Relaxed surfaces of V2Ta6Sr7LaO24 (R3)

Miller indices refer to the conventional cell with roughly a = 5.7 Å, c = 55.4 Å. A slab's termination, or an adsorbate's site, needn't be the most stable one. Unless it was free, the lattice is the bulk crystal's, which may come from another functional.

A (0001) slab (2 La, 48 O, 14 Sr, 12 Ta and 4 V atoms), relaxed in r2SCAN with the first 40 atoms held:
80
Lattice="5.6783 0 0 -0.0026 9.843 0 0 0 33.0132" pbc="T T F"
O 1.503 0.658 12.522
O 4.363 0.947 12.548
Sr 0 3.271 12.486
O 2.681 3.28 12.528
O 4.341 5.579 12.522
O 1.522 5.868 12.548
Sr 2.838 8.193 12.486
O 5.519 8.201 12.528
Ta 2.839 1.631 13.685
Ta -0.002 6.553 13.685
O 1.316 2.314 14.821
O 4.172 2.605 14.847
O 0.157 4.906 14.841
O 4.153 7.235 14.821
O 1.332 7.526 14.847
O 2.995 9.827 14.841
Sr 2.837 4.912 14.87
Sr 5.675 9.834 14.87
Ta -0.001 3.272 15.972
Ta 2.837 8.193 15.972
O 5.473 1.612 17.13
O 1.552 3.909 17.121
O 2.633 6.533 17.13
O 4.39 8.83 17.121
O 4.363 4.283 17.151
O 1.522 9.204 17.151
Sr 2.84 1.629 17.296
Sr 0 6.551 17.296
Ta 2.836 4.91 18.352
Ta 5.674 9.832 18.352
O 4.139 0.554 19.414
O 3.099 3.311 19.442
O 1.298 5.476 19.414
O 0.259 8.232 19.442
O 1.235 1.028 19.451
Sr 5.674 3.27 19.548
O 4.073 5.949 19.451
Sr 2.834 8.192 19.548
V 2.838 1.629 20.597
V 5.676 6.551 20.597
Sr 2.842 4.915 7.756
Sr 0.001 9.837 7.756
O 4.521 2.099 8.012
O 1.602 2.857 8.023
O 5.246 4.868 8.012
O 1.68 7.02 8.012
O 4.44 7.778 8.023
O 2.406 9.79 8.011
Ta 0 3.275 8.854
Ta 2.837 8.197 8.854
Sr 2.84 1.633 9.816
Sr 0 6.555 9.816
O 0.255 1.64 10.295
O 4.124 3.866 10.28
O 1.274 4.319 10.302
O 3.093 6.562 10.295
O 1.284 8.788 10.28
O 4.112 9.24 10.302
Ta 2.839 4.913 11.321
Ta -0.002 9.834 11.321
O 4.516 2.154 21.735
O 1.673 7.074 21.739
O 1.57 2.807 21.767
La 2.838 4.909 21.771
O 5.31 4.86 21.768
O 4.405 7.729 21.763
O 2.466 9.781 21.768
La 5.675 9.83 21.77
Ta 0.008 3.271 22.981
Ta 2.846 8.193 22.981
Sr 2.837 1.614 23.838
Sr -0.002 6.535 23.839
O 0.323 1.595 23.931
O 4.06 3.798 23.937
O 1.291 4.387 23.95
O 3.165 6.517 23.932
O 1.222 8.719 23.941
O 4.131 9.309 23.946
V 0.063 0.024 25.107
V 2.901 4.946 25.107

A (0 1 -1 11) slab (4 La, 96 O, 28 Sr, 24 Ta and 8 V atoms, net moment 0.7 μB), relaxed in r2SCAN with the first 62 atoms held:
160
Lattice="5.6783 0 0 -2.8344 25.7978 0 0 0 29.5966" pbc="T T F"
Sr 0.009 23.006 12.024
O 2.642 23.137 12.127
O 1.543 10.027 12.266
V 2.843 11.627 12.364
O 4.113 13.264 12.448
Sr 0.003 0.089 12.549
O 3.001 0.114 12.565
O 1.244 12.876 12.781
Ta 0.005 14.402 12.785
O -1.157 16.041 12.809
O -0.153 2.905 13.02
Sr 2.844 2.941 13.043
V 2.845 17.206 13.234
O 1.59 15.544 13.254
O -1.533 18.803 13.292
O 3.042 5.681 13.455
Sr 0.004 5.821 13.568
O 1.242 18.445 13.605
Ta 0.005 19.958 13.631
O -1.279 21.537 13.776
O -0.232 8.501 13.858
Sr 2.848 8.57 13.961
O 1.532 21.255 14.022
Ta 2.846 22.805 14.124
O -1.515 24.297 14.244
Sr -0.002 11.297 14.337
O 3.122 11.324 14.388
O 1.341 24.075 14.434
Ta 0.008 25.587 14.55
O 1.507 1.301 14.668
La 2.851 14.043 14.729
O -0.363 14.127 14.74
O 4.366 1.081 14.856
Ta 0.004 2.573 14.979
O 1.322 4.116 15.083
Sr 0.003 16.808 15.14
O 3.106 16.856 15.244
O 4.134 3.844 15.321
Ta 2.844 5.43 15.481
O 1.583 6.912 15.496
Sr 2.847 19.565 15.542
O -0.198 19.696 15.645
O 4.381 6.585 15.784
V 0.003 8.186 15.882
O 1.273 9.822 15.966
Sr 0.006 22.445 16.067
O 3.005 22.47 16.083
O 4.082 9.434 16.299
Ta 2.843 10.961 16.303
O 1.681 12.599 16.327
O -0.149 25.261 16.538
Sr 2.848 25.297 16.561
O -1.251 12.102 16.773
V 0.005 13.764 16.752
O 1.305 15.361 16.811
O 0.201 2.24 16.974
Sr 2.842 2.38 17.086
O -1.599 15.004 17.123
Ta 2.843 16.516 17.15
O 1.559 18.096 17.294
O 2.606 5.059 17.377
Sr 0.008 5.129 17.479
O 3.795 11.438 6.964
Ta -0.556 10.272 7.605
O 4.454 8.598 7.944
O 1.182 10.886 8.124
O -2.602 24.103 8.271
Ta 2.785 12.344 8.443
Sr -0.093 23.926 8.375
O 1.463 13.647 8.468
O 2.607 0.685 8.671
Sr 0.047 0.798 8.701
O -1.46 13.516 8.864
V -0.004 15.012 8.897
O 1.379 16.527 9.009
O 0.219 3.471 9.1
Sr 2.71 3.618 9.163
Sr -0.206 6.721 9.294
O -1.485 16.423 9.325
Ta 2.752 17.783 9.429
O 2.534 6.184 9.544
O 1.498 19.255 9.486
O -1.405 19.071 9.784
V -0.007 20.576 9.777
O 1.275 22.285 9.766
Sr 2.799 9.268 9.926
O -1.502 22.03 9.988
Ta 2.825 23.392 10.028
O 0.416 8.861 10.065
O 2.596 11.845 10.28
O 1.54 25.01 10.324
Sr 0.017 12.053 10.424
Ta 2.824 0.474 10.611
O -1.314 24.722 10.58
O 4.119 2.001 10.737
Sr 2.842 14.731 10.72
O 0.28 14.734 10.867
O 1.298 1.727 10.954
Ta -0.019 3.292 11.009
La -0.052 17.469 11.035
O 4.344 4.78 11.14
O 2.516 17.48 11.264
O 1.546 4.467 11.445
Ta 2.791 6.068 11.433
O 4.111 7.555 11.516
Sr 2.845 20.317 11.523
O 0.235 20.397 11.744
Ta 0.026 8.906 11.932
O 4.437 10.351 11.944
O 1.316 7.224 11.976
O -1.281 17.828 17.542
O 1.321 20.898 17.58
Ta 0.026 19.35 17.655
Sr 2.843 7.849 17.856
O 0.279 7.972 17.97
O -1.512 20.61 18.018
Ta 2.809 22.116 18.128
O 1.548 23.698 18.158
La -0.014 10.543 18.292
O 2.466 10.642 18.265
O -1.304 23.373 18.438
Ta -0.011 24.898 18.544
O 4.116 0.69 18.565
Sr 2.88 13.37 18.734
O 0.284 13.486 18.712
O 1.234 0.336 18.788
Ta 0.005 1.931 18.988
O 4.423 3.432 19.061
Sr 0.052 16.131 19.055
O 2.627 16.276 19.169
O 1.544 3.094 19.308
V 2.838 4.706 19.367
O 4.149 6.343 19.417
O 0.4 19.199 19.498
O 1.256 5.988 19.725
Sr 2.826 18.969 19.723
Ta 0.056 7.601 19.933
O 4.439 9.064 19.949
O 2.503 21.84 20.008
V 2.88 10.399 20.224
O 4.303 11.877 20.202
Sr -0.139 21.48 20.257
O 1.659 8.63 20.358
Sr 2.71 24.657 20.445
O 1.356 11.744 20.548
Ta 0.087 13.13 20.518
O 0.227 24.779 20.47
O -1.419 14.608 20.692
O 5.436 1.533 20.882
Sr 2.933 1.702 20.88
O 1.39 14.56 20.96
Sr -0.052 4.399 21.159
Ta 2.895 15.929 21.184
O 3.049 4.519 21.466
La 2.968 6.791 21.488
O 1.327 17.279 21.471
O -1.146 19.557 21.622
O -0.368 6.892 21.741
Ta -0.47 17.877 21.897
O -1.738 16.641 22.64

A (01-15) slab (4 La, 96 O, 28 Sr, 24 Ta and 8 V atoms, net moment 0.2 μB), relaxed in r2SCAN with the first 84 atoms held:
160
Lattice="5.6783 0 0 -2.8369 20.1813 0 0 0 33.37" pbc="T T F"
O -0.155 10.699 12.049
Sr 2.843 10.741 12.058
Ta 2.841 19.394 12.317
O 1.585 0.447 12.359
O 1.271 18.21 12.398
Sr 0.001 7.896 12.589
O 2.999 7.925 12.595
O -1.598 17.962 12.846
V 0.001 16.647 12.89
O 1.581 15.318 12.972
Sr 2.842 5.013 13.101
O -0.203 5.172 13.153
O -1.299 15.112 13.356
Ta 2.843 13.924 13.475
O 1.32 12.554 13.56
Sr -0.002 2.289 13.686
O 3.101 2.37 13.766
O -1.546 12.382 13.878
Ta 0.002 11.072 14.001
O 1.505 9.771 14.152
O 2.474 19.818 14.246
La 0.009 19.735 14.264
O -1.314 9.63 14.406
Ta 2.841 8.312 14.57
O 1.317 6.997 14.732
Sr 2.835 17.025 14.854
O 0.28 17.068 14.892
O 4.174 6.855 14.988
Ta 0.001 5.557 15.14
O 1.554 4.247 15.255
O 2.604 14.237 15.381
Sr 0.006 14.338 15.453
O 4.365 4.068 15.585
Ta 2.838 2.716 15.671
O 1.3 1.515 15.756
O 0.2 11.454 15.986
Sr 2.84 11.625 16.043
O 4.075 1.289 16.174
V 5.678 -0.002 16.258
O -1.161 18.939 16.266
O 2.683 8.7 16.546
Sr 0.002 8.742 16.555
Ta 0.001 17.395 16.815
O -1.569 16.211 16.896
O 1.586 18.629 16.856
O 0.159 5.926 17.092
Sr 2.839 5.897 17.087
O 1.24 15.963 17.343
V 2.839 14.648 17.387
O -1.259 13.319 17.469
Sr 0.002 3.014 17.599
O 2.635 3.173 17.65
O 1.539 13.114 17.853
Ta 0.002 11.925 17.972
O 4.158 10.555 18.057
Sr 2.835 0.29 18.183
O 0.26 0.371 18.263
O 1.292 10.383 18.375
Ta 2.84 9.073 18.498
O 4.343 7.772 18.65
O -0.367 17.82 18.743
La 2.847 17.737 18.762
O 1.524 7.631 18.903
Ta 0 6.314 19.067
O 4.155 4.998 19.23
Sr -0.006 15.026 19.352
O 3.118 15.07 19.39
O 1.334 4.856 19.485
Ta 2.839 3.558 19.637
O 4.392 2.248 19.753
O -0.236 12.238 19.878
Sr 2.844 12.339 19.95
O 1.524 2.069 20.082
Ta -0.002 0.717 20.168
O 1.301 19.698 20.253
O 3.037 9.456 20.483
Sr 0 9.626 20.54
O -1.603 19.472 20.671
O 1.677 16.941 20.763
V 0.001 18.181 20.755
O -0.157 6.701 21.044
Sr 2.84 6.743 21.053
Ta 2.839 15.397 21.312
O 1.268 14.212 21.393
Ta 2.868 1.064 8.003
O 4.095 2.539 8.015
O 1.232 0.063 8.116
O 0.241 9.674 8.237
Sr 2.785 10.186 8.266
O 1.31 19.951 8.371
V 2.859 18.604 8.489
O -1.307 17.255 8.609
O 2.659 7.056 8.754
Sr 0.119 7.221 8.822
O 1.458 17.147 8.899
O -1.439 14.489 9.06
Ta -0.025 15.971 9.059
Sr 2.903 4.389 9.179
O 0.33 4.599 9.268
O 1.358 14.429 9.363
Ta 2.867 13.248 9.484
O 2.209 1.939 9.639
La -0.096 1.609 9.687
O -1.374 11.733 9.735
Ta -0.002 10.389 9.994
O 1.512 11.644 9.97
O 4.153 9.03 10.254
O -2.569 18.982 10.429
Sr -0.023 18.957 10.36
Ta 2.853 7.556 10.614
O 1.336 8.88 10.564
O 4.415 6.303 10.822
O -0.229 16.172 10.907
Sr 2.825 16.343 10.905
Ta 0.029 4.74 11.15
O 4.151 3.543 11.194
O 1.53 6.133 11.178
O 3.045 13.336 11.511
Sr 0.012 13.528 11.48
O 4.496 0.743 11.728
V 2.818 2.026 11.725
O 1.24 3.34 11.712
O -1.258 16.615 21.386
Sr 0 3.897 21.619
O 3.015 3.895 21.601
V 0.022 12.642 21.872
O -1.627 13.919 21.851
O 1.564 11.262 21.969
Sr 2.82 1.114 22.168
O 5.467 1.278 22.161
O -1.286 11.11 22.323
Ta 2.872 9.915 22.481
O 1.355 8.524 22.589
Sr 2.853 18.383 22.685
O 0.267 18.742 22.7
O 4.159 8.378 22.859
O 1.489 5.705 23.016
Ta 0.005 7.083 23.026
O 2.39 15.854 23.216
O 4.336 5.632 23.328
La -0.054 15.303 23.541
Ta 2.851 4.277 23.639
O 1.34 2.988 23.717
O 0.393 13 23.884
Sr 2.89 12.973 23.871
O 4.261 2.954 23.954
Ta -0.023 1.423 24.144
O 1.461 0.226 24.284
Sr 0.159 10.559 24.26
O 2.65 10.246 24.384
Ta 0.057 18.851 24.536
O 4.272 0.195 24.599
O -1.455 17.702 24.716
O 0.228 7.31 24.928
Sr 2.76 7.474 24.885
O 1.315 17.586 25.031
O -1.699 14.757 25.115
V 2.919 16.252 25.093
Sr 0.08 4.683 25.355
O 2.617 5.015 25.384

A (2-1-13) slab (4 La, 96 O, 28 Sr, 24 Ta and 8 V atoms, net moment 2.3 μB), relaxed in r2SCAN with the first 67 atoms held:
160
Lattice="9.843 0 0 -1.6471 18.659 0 0 0 28.3762" pbc="T T F"
Sr 1.638 5.169 11.893
O 1.008 14.623 11.976
O 5.556 14.598 12.009
V 8.201 4.112 12.05
O -0.67 12.317 12.138
O 3.961 12.288 12.125
O 3.231 0.648 12.212
Sr 4.922 2.981 12.219
Ta 1.641 1.861 12.397
O 0.017 2.97 12.509
La 8.203 0.772 12.572
O 2.304 10.045 12.659
O 7.515 10.073 12.676
O 0.633 7.74 12.827
O 5.915 7.764 12.796
V 3.275 18.229 12.75
Sr -0.005 17.192 12.907
O 8.18 14.772 13.076
Ta 6.557 16.009 13.091
O 4.957 17.127 13.184
Sr 3.276 14.967 13.255
O 4.329 5.545 13.387
O 8.816 5.519 13.432
O 2.705 3.131 13.456
O 7.117 3.091 13.492
Ta -0.003 13.657 13.455
Sr 6.559 12.568 13.621
O 4.926 10.23 13.824
Ta 3.278 11.397 13.803
O 1.631 12.564 13.783
Sr -0.004 10.213 13.986
O 1.178 0.971 14.137
O 7.595 17.285 14.146
O 5.433 0.941 14.236
Ta 6.558 9.134 14.152
O 2.2 17.258 14.215
O 1.613 5.684 14.442
Sr 3.279 7.814 14.354
Ta -0.002 6.769 14.516
O 8.217 8.021 14.523
Sr 6.558 5.601 14.699
O 0.633 15.03 14.815
O 5.929 15.055 14.782
V 3.279 4.544 14.856
O -0.961 12.72 14.931
O 4.251 12.749 14.944
O 8.151 1.08 15.019
Sr -0.001 3.413 15.025
Ta 6.561 2.293 15.203
O 4.938 3.402 15.315
La 3.281 1.204 15.378
O 2.593 10.505 15.482
O 7.225 10.477 15.466
V 0 0.001 15.557
O 0.992 8.196 15.602
O 5.553 8.172 15.633
Sr 4.916 17.624 15.713
O 3.257 15.204 15.882
Ta 1.634 16.441 15.897
O 0.035 17.559 15.991
Sr 8.196 15.399 16.061
O 3.894 5.951 16.238
O 9.249 5.977 16.193
O 2.195 3.523 16.298
O 7.626 3.563 16.262
Ta 4.917 14.089 16.261
Sr 1.636 13 16.428
O 8.849 4.127 8.133
O 1.766 5.091 8.596
O 5.479 0.135 8.738
O 8.376 6.782 8.733
O 2.292 16.473 8.741
O 1.189 0.259 8.799
Ta -0.103 5.541 8.919
Sr 3.199 7.074 8.886
Sr 6.572 4.861 9.065
V 3.363 3.849 9.189
O 5.932 14.39 9.295
Sr -0.006 2.268 9.402
O 0.624 14.012 9.423
La 3.215 0.014 9.648
O 8.142 0.309 9.592
O 5.112 2.739 9.554
Sr 4.711 16.665 9.641
Ta 6.483 1.351 9.751
O 7.19 9.679 9.941
O 2.644 9.557 9.958
V 8.238 17.891 9.97
O 0.992 7.263 10.091
O 5.331 7.333 10.063
Ta 1.578 15.473 10.119
O 3.275 14.201 10.274
Sr 8.259 14.471 10.368
O 0.029 16.654 10.377
Ta 4.986 13.436 10.533
O 7.644 2.738 10.646
Sr 1.593 12.074 10.6
O 2.153 2.683 10.669
O 9.378 5.021 10.666
O 3.867 5.067 10.68
Ta 8.089 10.894 10.925
Sr 8.121 7.527 11.044
Sr 4.884 9.733 10.97
O 6.646 12.224 11.013
O -0.038 9.838 11.08
Ta 1.592 8.655 11.254
O 6 0.694 11.442
O 2.714 16.75 11.364
O 7.122 16.774 11.407
O 0.469 0.435 11.562
O 6.553 5.292 11.578
Ta 4.928 6.352 11.677
O 3.204 7.562 11.791
O 0.099 10.697 16.462
O 6.554 13.01 16.5
Sr 4.781 10.65 16.633
Ta 8.152 11.742 16.756
O 6.061 1.378 16.946
O 7.103 17.498 16.904
O 2.657 17.717 16.931
Sr 8.29 8.121 17.124
Ta 1.599 9.501 17.093
O 0.486 1.313 17.167
O 3.322 8.537 17.164
O 6.508 6.112 17.312
Ta 4.873 7.169 17.404
O -0.701 13.315 17.513
O 3.91 12.989 17.562
O 5.476 15.386 17.643
O 0.997 15.504 17.564
V 8.125 4.828 17.735
O 3.107 1.41 17.907
Ta 1.685 2.821 17.93
Sr 1.776 6.13 17.895
O -0.007 3.755 18.122
Sr 4.949 4.027 18.079
La 8.14 1.776 18.24
V 4.828 0.336 18.342
O 0.664 8.444 18.306
O 6.049 8.749 18.321
O 2.237 10.934 18.296
O 8.406 10.577 18.446
Sr -0.066 17.986 18.466
O 8.207 15.694 18.729
Ta 6.565 17.084 18.705
O 4.879 17.925 18.762
O 4.118 6.426 18.872
Sr 3.229 15.827 18.944
O 7.162 3.62 18.952
O 2.628 3.955 19.026
Ta 6.599 10.355 19.09
Ta -0.124 14.41 19.051
O 1.537 13.41 19.253
Ta 3.352 12.439 19.455
Sr 6.448 13.829 19.517
O 7.542 18.42 19.527
O 5.148 11.46 19.555
Sr 0.307 11.204 20.008
O -1.042 13.346 20.264
O 4.071 13.92 20.258
